Relaxed crystal structures

Mg3Te2I2 (P-3m1), relaxed in r2SCAN+rVV10:
{"group": "P-3m1", "cell": {"a": 4.178, "c": 13.699}, "sites": [["Mg", "1a", 0, 0, 0], ["Mg", "2c", 0, 0, 0.2507], ["Te", "2d", "1/3", "2/3", 0.1249], ["I", "2d", "2/3", "1/3", 0.3713]]}

MgTeBr (P2/m), relaxed in r2SCAN+rVV10:
{"group": "P2/m", "cell": {"a": 5.853, "b": 4.173, "c": 6.914, "beta": 98.01}, "sites": [["Mg", "1a", 0, 0, 0], ["Mg", "1h", 0.5, 0.5, 0.5], ["Te", "2n", 0.7005, 0.5, 0.1309], ["Br", "2m", 0.2281, 0, 0.359]]}

Mg3Te2Br2 (P-3m1), relaxed in r2SCAN+rVV10:
{"group": "P-3m1", "cell": {"a": 4.266, "c": 13.72}, "sites": [["Mg", "1a", 0, 0, 0], ["Mg", "2d", "1/3", "2/3", 0.3001], ["Te", "2d", "1/3", "2/3", 0.1128], ["Br", "2d", "2/3", "1/3", 0.3868]]}

MgH2Te2 (P-3m1), relaxed in r2SCAN+rVV10:
{"group": "P-3m1", "cell": {"a": 4.536, "c": 6.539}, "sites": [["Mg", "1a", 0, 0, 0], ["Te", "2d", "1/3", "2/3", 0.2136], ["H", "2d", "1/3", "2/3", 0.4677]]}

Mg2TeS (R3m), relaxed in r2SCAN+rVV10:
{"group": "R3m", "cell": {"a": 4.258, "c": 21.067}, "sites": [["Mg", "3a", 0, 0, 0], ["S", "3a", 0, 0, 0.1159], ["Mg", "3a", 0, 0, 0.4804], ["Te", "3a", 0, 0, 0.6123]]}

Mg2TeSe (P3m1), relaxed in r2SCAN+rVV10:
{"group": "P3m1", "cell": {"a": 4.38, "c": 7.118}, "sites": [["Mg", "1b", "1/3", "2/3", 0], ["Se", "1b", "1/3", "2/3", 0.3607], ["Mg", "1c", "2/3", "1/3", 0.4597], ["Te", "1c", "2/3", "1/3", 0.8522]]}

Mg2TeS (P63/mmc), relaxed in r2SCAN+rVV10:
{"group": "P6_3/mmc", "cell": {"a": 3.94, "c": 12.861}, "sites": [["S", "2a", 0, 0, 0], ["Mg", "4f", "1/3", "2/3", 0.1122], ["Te", "2d", "1/3", "2/3", 0.75]]}
